Relaxed crystal structures

ScInO3 (Ibca), relaxed in r2SCAN:
{"group": "Ibca", "cell": {"a": 10.021, "b": 10.02, "c": 9.99}, "sites": [["Sc", "8b", 0.25, 0.25, 0.25], ["Sc", "8c", 0.4645, 0, 0.25], ["In", "8d", 0.25, 0.4662, 0], ["In", "8e", 0, 0.25, 0.4656], ["O", "16f", 0.3911, 0.1537, 0.3785], ["O", "16f", 0.3831, 0.3907, 0.16], ["O", "16f", 0.157, 0.3813, 0.3866]]}

InGaO3 (R-3), relaxed in r2SCAN:
{"group": "R-3", "cell": {"a": 5.226, "c": 14.113}, "sites": [["In", "6c", 0, 0, 0.3618], ["Ga", "6c", 0, 0, 0.1496], ["O", "18f", 0.311, 0.0241, 0.245]]}

InGaO3 (Pna21), relaxed in r2SCAN:
{"group": "Pna2_1", "cell": {"a": 5.368, "b": 9.038, "c": 9.831}, "sites": [["In", "4a", 0.1577, 0.0285, 0], ["In", "4a", 0.1708, 0.352, 0.2242], ["Ga", "4a", 0.1575, 0.3422, 0.7996], ["Ga", "4a", 0.1735, 0.6666, 1.0058], ["O", "4a", -0.0188, 0.177, 0.857], ["O", "4a", 0.0032, 0.4942, 0.3754], ["O", "4a", 0.0292, 0.8164, 0.8893], ["O", "4a", 0.1479, 0.3348, 0.6088], ["O", "4a", 0.1743, 0.6706, 0.6325], ["O", "4a", 0.1731, 0.0172, 0.6026]]}
